Relaxed structures: Fm-3m LaP(100) on Ia-3 Sc2O3(100)

5 cells of LaP(100) on 1 of Sc2O3(100), with [031] along [001]; the film is strained by +2.9% and +2.9% in the plane and −0.5% along its normal. The learned potential PET-MAD placed the film on the substrate, for up to three pairs of terminations. DFT then relaxed up to 6 Å on each side of the interface, with the rest of the substrate held and the rest of the film rigid, and the same atoms of each slab alone.

The interface (40 La, 96 O, 40 P and 64 Sc atoms), relaxed in r2SCAN+rVV10:
240
Lattice="9.8413 0 0 0 9.8413 0 0 0 57.6" pbc="T T F"
O 8.388 6.138 7.101
Sc 4.569 7.184 8.291
Sc 9.37 7.322 8.264
Sc 7.641 4.934 8.479
Sc 2.415 0.118 8.62
O 1.343 8.156 8.813
O 3.66 1.528 9.107
O 6.145 6.564 9.083
O 8.879 3.501 9.169
O 3.496 5.941 9.202
O 6.584 0.968 9.299
O 3.908 8.7 9.317
O 8.446 8.693 9.263
O 6.215 3.91 9.561
O 1.175 1.056 9.718
O 8.749 6.106 9.758
Sc 5.095 0.454 10.312
Sc 7.415 2.397 10.273
Sc 5.031 5.153 10.504
Sc 2.434 7.289 10.493
Sc 2.573 2.319 10.602
Sc 7.355 7.495 10.565
Sc 9.763 9.535 10.553
Sc 9.694 4.529 10.662
O 3.891 3.724 11.445
O 1.097 6.072 11.416
O 5.934 8.697 11.445
O 8.801 1.177 11.478
O 1.532 8.728 11.724
O 3.427 1.044 11.813
O 1.197 3.401 11.774
O 6.449 6.015 11.796
O 6.106 1.559 11.874
O 8.313 3.835 11.859
O 3.746 6.428 11.867
O 8.649 8.365 11.958
Sc 7.33 0.061 12.608
Sc 2.495 4.914 12.595
Sc 5.262 7.389 12.94
Sc 4.619 2.433 12.958
Sc 9.478 2.442 12.961
Sc 0.35 7.385 12.958
Sc 7.369 4.925 13.318
Sc 2.473 9.826 13.295
O 1.17 1.522 14.011
O 6.091 3.399 14.011
O 8.671 6.442 14.011
O 3.75 8.32 14.011
O 8.32 1.066 14.116
O 3.399 3.855 14.116
O 1.522 5.987 14.116
O 6.442 8.775 14.116
O 3.855 1.17 14.467
O 8.775 3.75 14.467
O 5.987 6.091 14.467
O 1.066 8.671 14.467
Sc 0 0.351 15.406
Sc 2.46 2.46 15.406
Sc 7.381 2.46 15.406
Sc 4.921 4.57 15.406
Sc 0 5.272 15.406
Sc 2.46 7.381 15.406
Sc 7.381 7.381 15.406
Sc 4.921 9.49 15.406
O 5.987 1.17 16.345
O 1.066 3.75 16.345
O 3.855 6.091 16.345
O 8.775 8.671 16.345
O 1.522 1.066 16.696
O 6.442 3.855 16.696
O 8.32 5.987 16.696
O 3.399 8.775 16.696
O 8.671 1.522 16.8
O 3.75 3.399 16.8
O 1.17 6.442 16.8
O 6.091 8.32 16.8
Sc 7.381 0 17.515
Sc 2.46 4.921 17.515
Sc 0.351 2.46 17.866
Sc 5.272 2.46 17.866
Sc 4.57 7.381 17.866
Sc 9.49 7.381 17.866
Sc 2.46 0 18.217
Sc 7.381 4.921 18.217
O 3.75 1.522 18.932
O 8.671 3.399 18.932
O 6.091 6.442 18.932
O 1.17 8.32 18.932
O 6.442 1.066 19.036
O 1.522 3.855 19.036
O 3.399 5.987 19.036
O 8.32 8.775 19.036
O 1.066 1.17 19.388
O 5.987 3.75 19.388
O 8.775 6.091 19.388
O 3.855 8.671 19.388
Sc 4.921 0.351 20.327
Sc 2.46 2.46 20.327
Sc 7.381 2.46 20.327
Sc 0 4.57 20.327
Sc 4.921 5.272 20.327
Sc 2.46 7.381 20.327
Sc 7.381 7.381 20.327
Sc 0 9.49 20.327
O 8.775 1.17 21.265
O 3.855 3.75 21.265
O 1.066 6.091 21.265
O 5.987 8.671 21.265
O 3.399 1.066 21.617
O 8.32 3.855 21.617
O 6.442 5.987 21.617
O 1.522 8.775 21.617
O 6.091 1.522 21.721
O 1.17 3.399 21.721
O 3.75 6.442 21.721
O 8.671 8.32 21.721
Sc 7.369 0.019 22.438
Sc 2.478 4.905 22.419
Sc 4.564 2.446 22.798
Sc 9.503 2.461 22.783
Sc 0.349 7.416 22.772
Sc 5.228 7.408 22.779
Sc 2.478 -0.001 23.148
Sc 7.369 4.923 23.126
O 6.091 3.421 23.748
O 8.338 1.087 23.937
O 1.209 1.535 23.871
O 1.538 6.019 23.863
O 3.732 8.331 23.89
O 3.392 3.801 23.973
O 8.656 6.441 23.966
O 6.377 8.81 23.966
O 3.891 1.141 24.348
O 8.772 3.753 24.284
O 5.968 6.121 24.254
O 1.035 8.712 24.256
Sc 0.156 5.27 25.058
Sc 7.277 7.505 25.146
Sc 0.014 0.363 25.212
Sc 7.356 2.484 25.177
Sc 4.894 4.659 25.189
Sc 2.522 2.395 25.295
Sc 2.416 7.443 25.294
Sc 4.791 9.425 25.447
O 8.62 8.79 25.921
O 1.155 3.765 25.983
O 3.675 6.014 25.983
O 6.034 1.119 26.223
O 6.402 3.879 26.31
O 0.963 6.454 26.497
O 1.416 1.099 26.621
O 3.204 8.836 26.563
O 6.118 8.179 26.734
O 8.567 1.653 26.768
O 3.7 3.349 26.914
Sc 2.332 5.136 27.184
Sc 7.45 9.673 27.193
Sc 0.372 2.544 27.516
Sc 5.453 2.64 27.506
O 1.095 4.207 28.545
La 2.064 9.283 28.517
La 5.598 7.348 29.106
P 4.814 0.685 29.396
P 8.401 8.461 29.415
P 6.564 4.312 29.525
La 9.544 5.655 29.587
P 2.819 6.465 29.567
La 3.204 3.429 29.831
La 7.656 1.535 30.001
P 0.716 1.714 29.955
P 9.529 5.456 32.528
P 5.63 7.423 32.501
La 4.539 0.446 32.558
P 3.588 3.45 32.642
La 6.529 4.54 32.573
La 2.668 6.536 32.562
La 8.581 8.396 32.556
P 7.533 1.507 32.733
La 0.676 2.43 32.721
P 1.718 9.303 32.693
P 4.61 0.521 35.607
La 7.563 1.505 35.607
P 0.674 2.489 35.607
La 3.626 3.473 35.607
P 6.578 4.457 35.607
La 9.531 5.441 35.607
P 2.642 6.426 35.607
La 5.594 7.41 35.607
P 8.547 8.394 35.607
La 1.658 9.378 35.607
La 4.61 0.521 38.616
P 7.563 1.505 38.616
La 0.674 2.489 38.616
P 3.626 3.473 38.616
La 6.578 4.457 38.616
P 9.531 5.441 38.616
La 2.642 6.426 38.616
P 5.594 7.41 38.616
La 8.547 8.394 38.616
P 1.658 9.378 38.616
P 4.61 0.521 41.625
La 7.563 1.505 41.625
P 0.674 2.489 41.625
La 3.626 3.473 41.625
P 6.578 4.457 41.625
La 9.531 5.441 41.625
P 2.642 6.426 41.625
La 5.594 7.41 41.625
P 8.547 8.394 41.625
La 1.658 9.378 41.625
La 4.61 0.521 44.634
P 7.563 1.505 44.634
La 0.674 2.489 44.634
P 3.626 3.473 44.634
La 6.578 4.457 44.634
P 9.531 5.441 44.634
La 2.642 6.426 44.634
P 5.594 7.41 44.634
La 8.547 8.394 44.634
P 1.658 9.378 44.634
P 4.605 0.519 47.621
La 7.566 1.5 47.604
P 0.668 2.487 47.621
La 3.629 3.468 47.604
P 6.573 4.456 47.621
La 9.534 5.436 47.604
P 2.636 6.424 47.621
La 5.597 7.404 47.604
P 8.541 8.392 47.621
La 1.661 9.373 47.604
La 4.612 0.514 50.501
La 0.675 2.483 50.501
La 6.58 4.451 50.501
La 2.644 6.419 50.501
La 8.549 8.387 50.501
P 7.568 1.499 50.572
P 3.631 3.468 50.572
P 9.536 5.436 50.572
P 5.599 7.404 50.572
P 1.663 9.372 50.572

The strained slab of Fm-3m LaP(100) alone (40 La and 40 P atoms), relaxed in r2SCAN+rVV10:
80
Lattice="9.8413 0 0 0 9.8413 0 0 0 34.56" pbc="T T F"
P 4.6 0.513 6.822
P 0.664 2.482 6.822
P 6.569 4.45 6.822
P 2.632 6.418 6.822
P 8.537 8.387 6.822
La 7.554 1.497 6.861
La 3.618 3.465 6.861
La 9.522 5.433 6.861
La 5.586 7.402 6.861
La 1.65 9.37 6.861
La 4.602 0.511 9.763
P 7.553 1.496 9.763
La 0.665 2.479 9.763
P 3.617 3.464 9.763
La 6.57 4.447 9.763
P 9.521 5.432 9.763
La 2.634 6.415 9.763
P 5.585 7.401 9.763
La 8.538 8.384 9.763
P 1.648 9.369 9.763
P 4.601 0.508 12.765
La 7.553 1.492 12.765
P 0.664 2.476 12.765
La 3.617 3.46 12.765
P 6.569 4.444 12.765
La 9.521 5.428 12.765
P 2.632 6.413 12.765
La 5.585 7.397 12.765
P 8.537 8.381 12.765
La 1.648 9.365 12.765
La 4.601 0.508 15.774
P 7.553 1.492 15.774
La 0.664 2.476 15.774
P 3.617 3.46 15.774
La 6.569 4.444 15.774
P 9.521 5.428 15.774
La 2.632 6.413 15.774
P 5.585 7.397 15.774
La 8.537 8.381 15.774
P 1.648 9.365 15.774
P 4.601 0.508 18.783
La 7.553 1.492 18.783
P 0.664 2.476 18.783
La 3.617 3.46 18.783
P 6.569 4.444 18.783
La 9.521 5.428 18.783
P 2.632 6.413 18.783
La 5.585 7.397 18.783
P 8.537 8.381 18.783
La 1.648 9.365 18.783
La 4.601 0.508 21.792
P 7.553 1.492 21.792
La 0.664 2.476 21.792
P 3.617 3.46 21.792
La 6.569 4.444 21.792
P 9.521 5.428 21.792
La 2.632 6.413 21.792
P 5.585 7.397 21.792
La 8.537 8.381 21.792
P 1.648 9.365 21.792
P 4.595 0.506 24.78
La 7.556 1.487 24.762
P 0.659 2.474 24.78
La 3.62 3.455 24.762
P 6.564 4.443 24.78
La 9.524 5.423 24.762
P 2.627 6.411 24.78
La 5.588 7.391 24.762
P 8.532 8.379 24.78
La 1.651 9.36 24.762
La 4.603 0.501 27.659
P 7.558 1.486 27.73
La 0.666 2.47 27.659
P 3.622 3.455 27.73
La 6.571 4.438 27.659
P 9.526 5.423 27.73
La 2.634 6.406 27.659
P 5.59 7.391 27.73
La 8.539 8.374 27.659
P 1.653 9.359 27.73

The interface (40 La, 96 O, 40 P and 64 Sc atoms), relaxed in r2SCAN+rVV10:
240
Lattice="9.8413 0 0 0 9.8413 0 0 0 57.6" pbc="T T F"
O 6.272 3.726 6.641
O 8.486 6.121 6.64
Sc 5.436 2.523 7.799
Sc 7.379 4.925 7.757
Sc 9.33 7.316 7.804
Sc 2.461 0.001 8.209
O 3.631 1.706 8.488
O 1.294 8.139 8.486
O 6.395 1.089 8.789
O 8.736 3.509 8.795
O 6.023 6.335 8.794
O 8.369 8.752 8.79
O 1.22 0.989 9.295
O 6.046 3.674 9.312
O 8.712 6.167 9.311
O 3.703 8.853 9.296
Sc 7.507 2.391 9.962
Sc 7.256 7.45 9.963
Sc 5.036 0.363 10.067
Sc 9.727 9.479 10.069
Sc 2.496 2.328 10.161
Sc 9.573 4.614 10.182
Sc 5.191 5.227 10.183
Sc 2.428 7.515 10.163
O 8.817 1.152 11.046
O 3.816 3.744 10.988
O 1.106 6.099 10.987
O 5.946 8.691 11.047
O 1.144 3.413 11.297
O 3.778 6.429 11.297
O 3.425 1.072 11.368
O 8.262 3.804 11.449
O 6.502 6.04 11.448
O 1.496 8.77 11.368
O 6.117 1.499 11.497
O 8.647 8.345 11.496
Sc 2.46 4.919 12.114
Sc 7.38 0 12.2
Sc 9.483 2.446 12.531
Sc 4.604 2.463 12.525
Sc 0.318 7.379 12.525
Sc 5.28 7.397 12.53
Sc 2.46 0 12.9
Sc 7.38 4.921 12.932
O 1.17 1.522 13.59
O 6.091 3.399 13.59
O 8.671 6.442 13.59
O 3.75 8.32 13.59
O 8.32 1.066 13.695
O 3.399 3.855 13.695
O 1.522 5.987 13.695
O 6.442 8.775 13.695
O 3.855 1.17 14.046
O 8.775 3.75 14.046
O 5.987 6.091 14.046
O 1.066 8.671 14.046
Sc 0 0.351 14.985
Sc 2.46 2.46 14.985
Sc 7.381 2.46 14.985
Sc 4.921 4.57 14.985
Sc 0 5.272 14.985
Sc 2.46 7.381 14.985
Sc 7.381 7.381 14.985
Sc 4.921 9.49 14.985
O 5.987 1.17 15.924
O 1.066 3.75 15.924
O 3.855 6.091 15.924
O 8.775 8.671 15.924
O 1.522 1.066 16.275
O 6.442 3.855 16.275
O 8.32 5.987 16.275
O 3.399 8.775 16.275
O 8.671 1.522 16.379
O 3.75 3.399 16.379
O 1.17 6.442 16.379
O 6.091 8.32 16.379
Sc 7.381 0 17.094
Sc 2.46 4.921 17.094
Sc 0.351 2.46 17.445
Sc 5.272 2.46 17.445
Sc 4.57 7.381 17.445
Sc 9.49 7.381 17.445
Sc 2.46 0 17.796
Sc 7.381 4.921 17.796
O 3.75 1.522 18.511
O 8.671 3.399 18.511
O 6.091 6.442 18.511
O 1.17 8.32 18.511
O 6.442 1.066 18.615
O 1.522 3.855 18.615
O 3.399 5.987 18.615
O 8.32 8.775 18.615
O 1.066 1.17 18.966
O 5.987 3.75 18.966
O 8.775 6.091 18.966
O 3.855 8.671 18.966
Sc 4.921 0.351 19.905
Sc 2.46 2.46 19.905
Sc 7.381 2.46 19.905
Sc 0 4.57 19.905
Sc 4.921 5.272 19.905
Sc 2.46 7.381 19.905
Sc 7.381 7.381 19.905
Sc 0 9.49 19.905
O 8.775 1.17 20.844
O 3.855 3.75 20.844
O 1.066 6.091 20.844
O 5.987 8.671 20.844
O 3.399 1.066 21.195
O 8.32 3.855 21.195
O 6.442 5.987 21.195
O 1.522 8.775 21.195
O 6.091 1.522 21.3
O 1.17 3.399 21.3
O 3.75 6.442 21.3
O 8.671 8.32 21.3
Sc 2.462 4.92 21.957
Sc 7.379 9.835 21.97
Sc 4.558 2.45 22.37
Sc 9.521 2.454 22.363
Sc 0.36 7.394 22.368
Sc 5.24 7.385 22.384
Sc 2.473 9.833 22.71
Sc 7.371 4.924 22.777
O 1.198 1.495 23.405
O 1.58 6.019 23.445
O 3.742 8.34 23.437
O 8.337 1.035 23.478
O 3.338 3.819 23.458
O 6.424 8.801 23.524
O 6.039 3.429 23.582
O 8.698 6.421 23.585
O 1.038 8.676 23.848
O 3.915 1.154 23.867
O 8.72 3.722 23.88
O 6.021 6.114 23.905
Sc 7.375 2.27 24.682
Sc 4.656 4.639 24.728
Sc 0.234 5.193 24.674
Sc 7.361 7.556 24.746
Sc 0.071 0.342 24.822
Sc 2.555 2.379 24.922
Sc 2.377 7.448 24.924
Sc 4.873 9.505 24.889
O 1.097 3.636 25.589
O 3.805 6.189 25.629
O 6.157 1.026 25.739
O 8.639 8.827 25.673
O 1.491 1.048 26.125
O 8.655 1.664 26.14
O 3.754 3.529 26.11
O 1.095 6.317 26.056
O 3.448 8.77 26.153
O 6.17 8.174 26.311
Sc 7.475 0.038 26.852
Sc 2.36 4.915 26.917
Sc 0.409 2.324 27.125
Sc 4.469 7.5 27.21
O 0.992 3.937 28.154
O 3.521 6.013 28.173
P 8.867 0.833 29.407
P 5.024 8.707 29.837
La 2.055 9.663 30.016
La 5.931 1.875 30.09
La 0.071 4.006 30.14
P 6.966 4.803 30.122
La 7.952 7.693 30.133
P 3.13 2.627 30.23
La 4.028 5.616 30.23
P 0.92 6.91 30.263
P 6.029 1.804 33.023
P 7.902 7.789 33.047
La 4.984 8.711 33.031
P 2.014 9.712 33.012
La 8.928 0.864 33.077
La 2.987 2.78 33.084
P 0.058 3.751 33.138
La 6.962 4.778 33.091
La 1.072 6.786 33.101
P 4.01 5.811 33.185
P 8.924 0.851 36.072
La 5.972 1.835 36.072
P 3.019 2.819 36.072
La 0.067 3.804 36.072
P 6.956 4.788 36.072
La 4.003 5.772 36.072
P 1.051 6.756 36.072
La 7.94 7.74 36.072
P 4.988 8.724 36.072
La 2.035 9.708 36.072
La 8.924 0.851 39.081
P 5.972 1.835 39.081
La 3.019 2.819 39.081
P 0.067 3.804 39.081
La 6.956 4.788 39.081
P 4.003 5.772 39.081
La 1.051 6.756 39.081
P 7.94 7.74 39.081
La 4.988 8.724 39.081
P 2.035 9.708 39.081
P 8.924 0.851 42.09
La 5.972 1.835 42.09
P 3.019 2.819 42.09
La 0.067 3.804 42.09
P 6.956 4.788 42.09
La 4.003 5.772 42.09
P 1.051 6.756 42.09
La 7.94 7.74 42.09
P 4.988 8.724 42.09
La 2.035 9.708 42.09
La 8.924 0.851 45.099
P 5.972 1.835 45.099
La 3.019 2.819 45.099
P 0.067 3.804 45.099
La 6.956 4.788 45.099
P 4.003 5.772 45.099
La 1.051 6.756 45.099
P 7.94 7.74 45.099
La 4.988 8.724 45.099
P 2.035 9.708 45.099
P 8.918 0.853 48.086
La 5.975 1.841 48.069
P 3.014 2.821 48.086
La 0.07 3.809 48.069
P 6.95 4.789 48.086
La 4.006 5.777 48.069
P 1.045 6.758 48.086
La 7.943 7.745 48.069
P 4.982 8.726 48.086
La 2.038 9.714 48.069
La 8.926 0.858 50.966
P 5.977 1.841 51.036
La 3.021 2.826 50.966
P 0.072 3.809 51.036
La 6.958 4.794 50.966
P 4.008 5.777 51.036
La 1.053 6.762 50.966
P 7.945 7.746 51.036
La 4.989 8.731 50.966
P 2.04 9.714 51.036
